Relaxed point defects in Ba3NF3 (P21/m)

Each is one defect in a periodic cell, named by the atoms that it adds and removes. Nearby atoms may have rearranged, and its site needn't be the most stable one. Unless it was free, the lattice is the bulk crystal's, which may come from another functional.

Ba in place of one F atom (Ba25F23N8, charge -1), loosely relaxed in r2SCAN:
56
Lattice="7.5986 -8.1033 -0.015 -7.5986 -8.1033 0.015 -5.3772 0 -10.3544" pbc="T T T"
Ba -7.211 -9.144 -9.637
Ba -7.21 -5.04 -9.631
Ba -7.205 -13.139 -9.494
Ba 0.387 -9.134 -9.509
F -8.86 -7.092 -9.496
F -9.016 -11.171 -9.394
F -1.417 -11.114 -9.404
F -1.378 -7.076 -9.371
F -5.416 -11.147 -9.257
F -5.511 -7.098 -9.251
F -5.432 -3.035 -9.257
F -5.456 -15.195 -9.181
N -7.444 -9.155 -6.954
N -7.444 -5.033 -6.952
Ba -9.315 -7.085 -6.912
Ba -1.681 -11.17 -6.826
N 0.162 -9.133 -6.819
Ba -1.671 -7.088 -6.808
N 0.165 -5.067 -6.807
Ba -1.682 -2.997 -6.83
F -3.632 -13.135 -6.462
Ba -5.573 -11.099 -6.538
Ba -5.675 -7.089 -6.524
Ba 2.049 -7.092 -6.483
Ba -5.572 -3.088 -6.537
F -3.634 -1.051 -6.457
F -3.619 -9.078 -6.353
F -3.62 -5.11 -6.35
F -1.841 -11.061 -4.193
F -1.836 -3.119 -4.2
F -1.822 -7.089 -4.103
Ba 0.134 -9.103 -3.862
Ba 0.135 -5.076 -3.863
Ba 0.183 -13.092 -3.791
Ba -7.424 -9.2 -3.773
Ba -3.814 -13.061 -3.682
N 2.007 -11.172 -3.666
Ba 3.784 -9.217 -3.686
N -5.593 -11.109 -3.637
Ba -3.746 -9.089 -3.638
N 1.944 -7.096 -3.579
Ba -3.747 -5.088 -3.635
N -5.534 -7.089 -3.532
Ba -1.824 -15.199 -2.147
F 0.217 -13.233 -1.074
F -3.951 -9.171 -1.057
F 0.189 -9.149 -1.15
F 3.659 -9.043 -1.056
F 3.681 -5.136 -1.069
F -3.95 -5.02 -1.053
F 0.18 -5.039 -1.15
F 0.221 -0.942 -1.072
Ba 1.913 -11.131 -0.799
Ba -5.629 -7.09 -0.782
Ba 1.863 -7.087 -0.837
Ba 1.904 -3.057 -0.802

Ba in place of one F atom (Ba25F23N8, charge -3), loosely relaxed in r2SCAN:
56
Lattice="7.5986 -8.1033 -0.015 -7.5986 -8.1033 0.015 -5.3772 0 -10.3544" pbc="T T T"
Ba -7.257 -13.14 -9.61
Ba 0.348 -9.138 -9.626
Ba -7.252 -9.086 -9.526
Ba -7.255 -5.102 -9.524
F -1.409 -11.144 -9.357
F -1.364 -7.091 -9.421
F -5.607 -15.19 -9.285
F -9.022 -11.14 -9.337
F -5.522 -11.117 -9.276
F -9.02 -7.097 -9.325
F -5.518 -3.07 -9.276
F -5.482 -7.093 -9.211
N -7.379 -9.204 -6.901
N -7.372 -4.976 -6.891
N 0.175 -9.124 -6.844
Ba -1.643 -7.086 -6.841
N 0.178 -5.073 -6.845
Ba -1.641 -11.2 -6.749
Ba -9.292 -7.092 -6.672
Ba -1.639 -2.971 -6.743
F -3.661 -13.089 -6.613
Ba -5.552 -11.119 -6.567
Ba 2.122 -7.083 -6.551
Ba -5.55 -3.064 -6.582
F -3.658 -1.092 -6.587
Ba -5.708 -7.097 -6.398
F -3.59 -9.075 -6.304
F -3.597 -5.105 -6.291
F -1.806 -11.007 -4.078
F -1.799 -7.092 -4.122
F -1.815 -3.174 -4.077
Ba 0.167 -9.091 -3.873
Ba 0.169 -5.083 -3.878
Ba 0.279 -13.005 -3.781
Ba -7.326 -9.281 -3.753
Ba -3.852 -13.014 -3.695
Ba 3.732 -9.273 -3.708
N -5.563 -11.13 -3.556
Ba -3.718 -9.09 -3.582
N 1.896 -7.092 -3.579
Ba -3.709 -5.1 -3.571
Ba -1.747 -15.183 -3.517
N 2.035 -11.153 -3.55
N -5.426 -7.085 -3.461
F 0.137 -9.121 -1.135
F 0.136 -5.059 -1.135
F 0.274 -13.14 -0.995
F -3.95 -9.151 -0.993
F 3.567 -9.14 -1.017
F -3.958 -5.038 -0.982
F 3.579 -5.044 -1.016
F 0.273 -1.044 -0.98
Ba 1.89 -7.089 -0.896
Ba 1.893 -11.118 -0.76
Ba -5.694 -7.093 -0.768
Ba 1.896 -3.067 -0.773

Ba in place of one F atom (Ba25F23N8, charge +2, atomic moments summing to 0.3 μB), loosely relaxed in r2SCAN:
56
Lattice="7.5986 -8.1033 -0.015 -7.5986 -8.1033 0.015 -5.3772 0 -10.3544" pbc="T T T"
Ba -7.251 -9.12 -9.636
Ba -7.251 -5.062 -9.638
F -1.208 -7.087 -9.466
F -5.758 -15.194 -9.42
F -8.934 -7.091 -9.381
Ba -7.257 -12.956 -9.291
F -1.516 -11.169 -9.334
F -9.118 -11.111 -9.317
Ba 0.342 -9.324 -9.306
F -5.563 -7.091 -9.302
F -5.418 -11.092 -9.226
F -5.421 -3.094 -9.229
N -7.401 -9.13 -6.823
Ba -9.234 -7.086 -6.823
Ba -1.667 -7.087 -6.839
N -7.397 -5.051 -6.817
Ba -1.703 -11.21 -6.743
N 0.172 -9.157 -6.738
N 0.177 -5.025 -6.739
Ba -1.699 -2.964 -6.739
Ba -5.536 -7.096 -6.646
Ba -5.515 -11.065 -6.535
Ba 2.037 -7.092 -6.542
Ba -5.515 -3.12 -6.541
F -3.613 -13.203 -6.398
F -3.611 -0.979 -6.399
F -3.556 -9.074 -6.277
F -3.56 -5.106 -6.275
F -1.8 -11.153 -4.056
F -1.798 -7.089 -4.14
F -1.796 -3.028 -4.053
Ba 0.265 -13.106 -3.939
Ba -7.329 -9.183 -3.915
Ba 0.124 -9.111 -3.854
Ba 0.124 -5.076 -3.855
Ba -3.844 -13.021 -3.72
Ba 3.754 -9.267 -3.739
N 2.033 -11.175 -3.605
N -5.562 -11.11 -3.596
Ba -3.688 -9.068 -3.57
N 2.059 -7.09 -3.559
Ba -3.691 -5.115 -3.568
N -5.549 -7.092 -3.462
Ba 5.723 -7.09 -1.492
F -0.033 -13.276 -1.2
F -0.032 -0.903 -1.198
F 0.174 -9.13 -1.142
F 3.837 -9.018 -1.12
F 3.836 -5.161 -1.117
F 0.177 -5.048 -1.142
F -3.988 -9.136 -1.009
F -3.987 -5.046 -1.007
Ba 1.865 -11.153 -0.8
Ba -5.651 -7.09 -0.772
Ba 1.838 -7.091 -0.842
Ba 1.867 -3.029 -0.798

Ba in place of one F atom (Ba25F23N8, charge -2, atomic moments summing to 0.5 μB), loosely relaxed in r2SCAN:
56
Lattice="7.5986 -8.1033 -0.015 -7.5986 -8.1033 0.015 -5.3772 0 -10.3544" pbc="T T T"
Ba -7.267 -13.148 -9.602
Ba 0.335 -9.132 -9.619
Ba -7.267 -9.081 -9.547
Ba -7.266 -5.103 -9.546
F -1.425 -11.139 -9.357
F -1.379 -7.089 -9.411
F -5.599 -15.192 -9.292
F -9.037 -11.144 -9.338
F -5.531 -11.124 -9.285
F -9.049 -7.091 -9.285
F -5.528 -3.06 -9.283
F -5.507 -7.091 -9.208
N -7.406 -9.209 -6.898
N -7.399 -4.977 -6.893
Ba -1.645 -11.167 -6.762
N 0.188 -9.118 -6.841
Ba -1.642 -7.087 -6.836
N 0.193 -5.077 -6.839
Ba -1.645 -3.012 -6.76
Ba -5.549 -11.122 -6.606
Ba -9.278 -7.09 -6.643
Ba 2.137 -7.091 -6.561
Ba -5.553 -3.055 -6.613
F -3.641 -13.081 -6.523
F -3.641 -1.11 -6.497
Ba -5.692 -7.095 -6.424
F -3.597 -9.074 -6.287
F -3.604 -5.109 -6.278
F -1.795 -11.018 -4.078
F -1.786 -7.093 -4.108
F -1.804 -3.159 -4.079
Ba 0.173 -9.089 -3.86
Ba 0.169 -5.087 -3.865
Ba 0.34 -12.98 -3.823
Ba -7.271 -9.305 -3.796
Ba -3.857 -13.007 -3.677
Ba 3.723 -9.278 -3.685
N -5.547 -11.14 -3.563
N 2.052 -11.146 -3.565
Ba -3.688 -9.085 -3.561
N 1.908 -7.088 -3.59
Ba -3.679 -5.105 -3.553
N -5.407 -7.085 -3.485
Ba -1.712 -15.194 -3.447
F 0.209 -13.143 -1.066
F 0.156 -9.118 -1.143
F 0.152 -5.061 -1.145
F 0.212 -1.038 -1.055
F 3.576 -9.156 -1.027
F -3.978 -9.134 -0.987
F -3.98 -5.051 -0.981
F 3.585 -5.023 -1.032
Ba 1.896 -7.089 -0.879
Ba 1.878 -11.129 -0.754
Ba -5.716 -7.092 -0.777
Ba 1.879 -3.054 -0.765

Ba in place of one N atom (Ba25F24N7, charge +1, atomic moments summing to 1 μB), relaxed in r2SCAN:
56
Lattice="7.5986 -8.1033 -0.015 -7.5986 -8.1033 0.015 -5.3772 0 -10.3544" pbc="T T T"
Ba -7.247 -13.163 -9.625
Ba 0.415 -9.156 -9.605
Ba -7.312 -9.096 -9.632
Ba -7.319 -5.094 -9.561
F -8.979 -11.189 -9.516
F -1.377 -11.105 -9.459
F -5.521 -15.193 -9.276
F -5.563 -11.1 -9.323
F -9.08 -7.104 -9.337
F -5.516 -3.145 -9.318
F -5.635 -7.089 -9.141
F -1.218 -7.136 -9.121
Ba -1.708 -2.981 -6.966
Ba -1.669 -11.126 -6.909
N -7.461 -9.121 -6.815
N -7.463 -5.036 -6.847
N 0.181 -4.937 -6.818
N 0.258 -9.172 -6.683
Ba -9.307 -7.074 -6.744
Ba 2.072 -7.067 -6.697
Ba -5.535 -11.111 -6.621
Ba -5.523 -3.056 -6.552
Ba -5.594 -7.081 -6.508
Ba -1.514 -7.053 -6.527
F -3.519 -13.052 -6.367
F -3.552 -9.03 -6.337
F -3.551 -5.115 -6.291
F -3.579 -1.042 -6.304
F -1.841 -11.154 -4.202
F -1.899 -2.954 -4.233
F -1.701 -15.174 -4.057
Ba -0.025 -4.692 -4.011
Ba -0.021 -9.398 -3.892
F -1.934 -7.067 -3.872
Ba 0.176 -13.219 -3.835
Ba -7.435 -9.047 -3.849
Ba -3.592 -12.904 -3.632
N 2.009 -11.154 -3.571
N -5.57 -11.09 -3.583
Ba 3.977 -9.293 -3.586
Ba -3.782 -9.046 -3.597
N -5.589 -7.071 -3.621
Ba -3.767 -5.095 -3.573
Ba 1.851 -7.008 -3.428
F 0.488 -5.42 -1.286
F 0.125 -13.162 -1.147
F 0.258 -8.976 -1.078
F 0.129 -1.055 -1.142
F -4.046 -9.125 -1.029
F 3.595 -9.05 -0.963
F 3.494 -5.288 -1.041
F -4.036 -5.082 -1.003
Ba 1.859 -3.115 -0.869
Ba 1.848 -11.142 -0.818
Ba -5.755 -7.104 -0.766
Ba 1.952 -7.199 -0.024

Ba in place of one N atom (Ba25F24N7, charge +5), loosely relaxed in r2SCAN:
56
Lattice="7.5986 -8.1033 -0.015 -7.5986 -8.1033 0.015 -5.3772 0 -10.3544" pbc="T T T"
Ba -7.228 -13.151 -10.106
Ba 0.366 -9.133 -10.14
F -5.665 -15.205 -9.61
Ba -7.21 -9.122 -9.612
Ba -7.21 -5.064 -9.622
F -8.859 -11.278 -9.398
F -1.256 -10.997 -9.421
F -5.602 -11.276 -9.255
F -8.953 -7.087 -9.345
F -5.612 -2.914 -9.266
F -5.579 -7.094 -9.161
F -1.091 -7.09 -9.136
Ba 2.223 -7.089 -7.117
Ba -1.738 -11.284 -6.904
Ba -1.724 -2.912 -6.891
Ba -9.187 -7.095 -6.795
N -7.425 -9.212 -6.739
N -7.43 -4.968 -6.738
Ba -5.431 -7.087 -6.562
F -3.581 -13.238 -6.477
Ba -5.599 -11.152 -6.508
Ba -1.504 -7.094 -6.521
Ba -5.612 -3.025 -6.521
F -3.577 -0.955 -6.495
F -3.463 -9.074 -6.315
F -3.469 -5.101 -6.323
N 0.548 -8.809 -5.757
N 0.535 -5.357 -5.772
F -2.122 -11.471 -4.285
F -2.119 -2.702 -4.271
F -2.035 -15.194 -4.07
Ba 0.839 -7.075 -4.019
Ba 0.179 -13.391 -3.907
Ba -7.418 -8.878 -3.891
Ba -3.987 -13.038 -3.791
Ba 3.601 -9.245 -3.821
F -1.699 -7.087 -3.775
N -5.523 -7.09 -3.702
Ba -3.721 -9.067 -3.59
Ba -3.727 -5.108 -3.6
N 2.042 -11.229 -3.465
N -5.553 -11.047 -3.446
Ba -0.187 -10.063 -3.443
Ba -0.178 -4.104 -3.434
F 0.224 -13.106 -1.263
F 0.229 -1.065 -1.267
F 3.537 -8.906 -1.233
F 3.545 -5.273 -1.221
F 0.409 -8.951 -1.121
F 0.411 -5.222 -1.116
F -3.894 -9.129 -0.997
F -3.896 -5.055 -1.003
Ba -5.607 -7.088 -0.805
Ba 1.98 -11.174 -0.707
Ba 1.982 -3.001 -0.702
Ba 1.969 -7.09 -0.152

Ba in place of one N atom (Ba25F24N7, charge -1), loosely relaxed in r2SCAN:
56
Lattice="7.5986 -8.1033 -0.015 -7.5986 -8.1033 0.015 -5.3772 0 -10.3544" pbc="T T T"
Ba -7.286 -13.163 -9.609
Ba 0.319 -9.114 -9.63
Ba -7.291 -9.111 -9.538
Ba -7.288 -5.072 -9.545
F -5.564 -15.191 -9.354
F -1.409 -11.155 -9.418
F -9.019 -11.125 -9.388
F -9.054 -7.087 -9.303
F -1.467 -7.09 -9.289
F -5.545 -11.146 -9.241
F -5.531 -7.092 -9.192
F -5.545 -3.034 -9.24
Ba -1.658 -11.105 -6.862
N 0.174 -9.169 -6.926
N 0.172 -5.006 -6.92
N -7.432 -9.109 -6.765
N -7.431 -5.069 -6.775
Ba -1.66 -3.064 -6.843
Ba -9.305 -7.087 -6.697
Ba -1.539 -7.085 -6.679
Ba 2.086 -7.088 -6.748
Ba -5.557 -11.192 -6.532
Ba -5.559 -7.093 -6.522
Ba -5.557 -2.994 -6.53
F -3.515 -13.059 -6.41
F -3.526 -1.105 -6.439
F -3.574 -9.102 -6.284
F -3.577 -5.081 -6.287
F -1.799 -11.118 -4.121
F -1.798 -3.06 -4.083
F -1.655 -15.194 -4.024
F -1.923 -7.092 -4.044
Ba 0.185 -13.187 -3.842
Ba 0.047 -9.294 -3.829
Ba -7.413 -9.104 -3.823
Ba 0.044 -4.882 -3.833
Ba 2.042 -7.105 -3.723
Ba -3.579 -12.939 -3.605
N 2.044 -11.193 -3.575
N -5.544 -11.09 -3.555
Ba 4.019 -9.336 -3.634
Ba -3.742 -9.072 -3.566
N -5.563 -7.09 -3.555
Ba -3.739 -5.104 -3.569
F 0.147 -13.148 -1.134
F 0.154 -1.026 -1.131
F -4.003 -9.103 -0.987
F 0.086 -9.147 -1.025
F 3.611 -9.124 -0.999
F -4.004 -5.076 -0.992
F 3.604 -5.06 -0.991
F 0.082 -5.024 -1.031
Ba 1.856 -11.116 -0.802
Ba -5.741 -7.087 -0.761
Ba 1.855 -3.063 -0.8
Ba 1.815 -7.088 -0.604

Ba in place of one N atom (Ba25F24N7, charge -3), loosely relaxed in r2SCAN:
56
Lattice="7.5986 -8.1033 -0.015 -7.5986 -8.1033 0.015 -5.3772 0 -10.3544" pbc="T T T"
Ba 0.349 -9.135 -9.669
Ba -7.254 -13.14 -9.647
Ba -7.315 -9.15 -9.575
Ba -7.309 -5.038 -9.568
F -1.406 -11.137 -9.458
F -9.013 -11.141 -9.415
F -1.187 -7.082 -9.396
F -5.55 -15.193 -9.342
F -5.548 -11.153 -9.257
F -9.061 -7.088 -9.308
F -5.814 -7.099 -9.304
F -5.543 -3.025 -9.257
Ba -1.69 -11.061 -6.91
N 0.162 -9.198 -6.949
N 0.165 -4.976 -6.947
Ba -1.685 -3.105 -6.872
N -7.417 -9.114 -6.776
Ba -1.566 -7.083 -6.755
N -7.405 -5.067 -6.786
Ba -9.275 -7.089 -6.711
Ba 2.063 -7.093 -6.706
Ba -5.489 -7.087 -6.627
F -3.493 -13.07 -6.455
Ba -5.554 -11.189 -6.544
Ba -5.554 -2.992 -6.542
F -3.511 -1.093 -6.481
F -3.554 -9.156 -6.077
F -3.556 -5.024 -6.073
F -1.806 -11.133 -4.22
F -1.619 -15.196 -4.051
F -1.967 -7.091 -4.1
F -1.803 -3.037 -4.12
Ba 0.216 -13.19 -3.869
Ba 0.037 -9.298 -3.856
Ba -7.376 -9.102 -3.858
Ba 0.034 -4.883 -3.862
Ba 4.005 -9.322 -3.657
Ba -3.584 -12.941 -3.632
N 2.038 -11.189 -3.563
Ba 2.018 -7.106 -3.588
N -5.547 -11.098 -3.55
Ba -3.734 -9.075 -3.485
N -5.543 -7.088 -3.493
Ba -3.733 -5.104 -3.481
F 0.176 -13.144 -1.14
F 0.176 -1.043 -1.15
F 0.093 -9.123 -1.018
F 3.616 -9.118 -1.014
F 3.597 -5.082 -1.009
F 0.06 -5.027 -1.043
F -4.082 -9.115 -0.92
F -4.075 -5.069 -0.921
Ba 1.837 -11.071 -0.788
Ba 1.844 -3.11 -0.783
Ba -5.766 -7.09 -0.739
Ba 1.847 -7.09 -0.288

Ba in place of one N atom (Ba25F24N7, charge +2, atomic moments summing to 0.5 μB), loosely relaxed in r2SCAN:
56
Lattice="7.5986 -8.1033 -0.015 -7.5986 -8.1033 0.015 -5.3772 0 -10.3544" pbc="T T T"
Ba 0.377 -9.144 -9.764
Ba -7.223 -13.139 -9.738
Ba -7.426 -9.115 -9.63
Ba -3.541 -7.084 -9.577
Ba -7.418 -5.064 -9.64
F -9.033 -11.248 -9.506
F -1.434 -11.03 -9.519
F -5.584 -15.195 -9.438
F -5.607 -11.054 -9.389
F -9.155 -7.088 -9.364
F -5.591 -3.13 -9.387
F -5.964 -7.096 -9.074
F -1.076 -7.087 -9.081
Ba -1.689 -11.125 -6.942
Ba -1.687 -3.05 -6.945
N -7.512 -9.181 -6.805
Ba -9.306 -7.082 -6.784
Ba 2.132 -7.097 -6.825
N -7.496 -5 -6.817
Ba -5.53 -11.093 -6.688
N 0.263 -9.184 -6.728
N 0.262 -4.989 -6.722
Ba -5.536 -3.083 -6.686
F -3.575 -8.943 -6.514
Ba -5.674 -7.101 -6.463
Ba -1.469 -7.082 -6.521
F -3.589 -5.236 -6.496
F -3.571 -13.113 -6.337
F -3.577 -1.057 -6.34
F -1.832 -11.064 -4.237
F -1.834 -3.113 -4.232
F -1.746 -15.192 -4.075
Ba 0.148 -9.324 -4.046
Ba 0.144 -4.849 -4.05
Ba 0.164 -13.171 -3.89
Ba -7.436 -9.113 -3.879
F -1.852 -7.095 -3.87
Ba -3.542 -12.929 -3.666
Ba 4.049 -9.346 -3.692
Ba -3.772 -9.051 -3.658
N -5.626 -7.086 -3.675
Ba -3.757 -5.12 -3.651
N -5.488 -11.215 -3.587
N 2.107 -11.084 -3.595
Ba 2 -7.089 -2.387
F 0.134 -13.088 -1.21
F 0.136 -1.08 -1.211
F -4.068 -9.129 -1.089
F -4.062 -5.055 -1.084
F 3.469 -8.808 -1.022
F 3.473 -5.378 -1.014
Ba 1.862 -11.065 -0.859
F 0.522 -8.715 -0.937
F 0.525 -5.457 -0.934
Ba 1.861 -3.115 -0.86
Ba -5.777 -7.087 -0.833

Ba in place of one N atom (Ba25F24N7, charge -2, atomic moments summing to 0.3 μB), loosely relaxed in r2SCAN:
56
Lattice="7.5986 -8.1033 -0.015 -7.5986 -8.1033 0.015 -5.3772 0 -10.3544" pbc="T T T"
Ba -7.254 -13.138 -9.619
Ba -7.329 -9.144 -9.552
Ba 0.356 -9.142 -9.636
Ba -7.327 -5.036 -9.557
F -9.042 -11.148 -9.391
F -1.435 -11.133 -9.418
F -1.211 -7.089 -9.402
F -5.542 -15.19 -9.337
F -9.075 -7.085 -9.301
F -5.795 -7.089 -9.324
F -5.535 -11.139 -9.246
F -5.522 -3.048 -9.241
Ba -1.676 -11.08 -6.866
N 0.165 -9.186 -6.914
N 0.16 -4.988 -6.918
N -7.417 -9.11 -6.764
Ba -1.58 -7.087 -6.763
N -7.412 -5.068 -6.77
Ba -1.674 -3.083 -6.844
Ba -9.286 -7.086 -6.698
Ba 2.066 -7.092 -6.719
Ba -5.496 -7.097 -6.645
Ba -5.546 -11.193 -6.536
Ba -5.547 -2.993 -6.534
F -3.515 -1.094 -6.472
F -3.5 -13.065 -6.438
F -3.561 -9.154 -6.119
F -3.567 -5.031 -6.146
F -1.791 -11.134 -4.114
F -1.944 -7.091 -4.09
F -1.786 -3.043 -4.07
F -1.625 -15.192 -4.012
Ba 0.224 -13.198 -3.873
Ba 0.046 -9.291 -3.865
Ba -7.373 -9.092 -3.856
Ba 0.043 -4.892 -3.864
Ba 4.017 -9.324 -3.654
Ba -3.58 -12.947 -3.626
N 2.052 -11.188 -3.586
N -5.538 -11.094 -3.558
Ba 2.014 -7.09 -3.646
Ba -3.733 -9.066 -3.505
N -5.536 -7.088 -3.51
Ba -3.73 -5.105 -3.518
F 0.15 -13.13 -1.149
F 0.034 -9.153 -1.054
F 0.029 -5.016 -1.058
F 0.156 -1.042 -1.146
F 3.659 -9.142 -1.016
F 3.622 -5.063 -1.006
F -4.06 -9.116 -0.937
F -4.058 -5.059 -0.948
Ba 1.841 -11.073 -0.809
Ba -5.766 -7.085 -0.758
Ba 1.84 -3.103 -0.807
Ba 1.841 -7.104 -0.401
